Relaxed point defects in HoIrRuSi2 (P4/nmm)

Each is one defect in a periodic cell, named by the atoms that it adds and removes. Nearby atoms may have rearranged, and its site needn't be the most stable one. Unless it was free, the lattice is the bulk crystal's, which may come from another functional.

One interstitial H atom (HHo4Ir4Ru4Si8), relaxed in r2SCAN with the lattice free:
21
Lattice="-4.1057 -4.1107 0 -8.2114 0 0 20.5286 0 -9.7111" pbc="T T T"
Si 11.285 -1.122 -8.501
Si 15.391 -1.113 -8.501
Ho 5.068 -3.173 -7.271
Ho 9.292 -3.173 -7.271
H 7.18 -3.173 -6.601
Si 11.285 -1.171 -6.031
Si 7.18 -1.064 -6.031
Ru 7.18 -3.173 -4.932
Ru 1.021 -1.118 -4.889
Ru 5.127 -1.118 -4.889
Ru 3.074 -3.173 -4.846
Si -3.065 -3.173 -3.728
Si 1.002 -3.173 -3.728
Ho -1.032 -1.143 -2.534
Ho 3.074 -1.092 -2.534
Si -7.183 -3.173 -1.282
Si -3.092 -3.173 -1.282
Ir -9.243 -3.173 -0.039
Ir -5.137 -3.173 -0.021
Ir -7.19 -1.118 -0.037
Ir -3.085 -1.118 -0.037
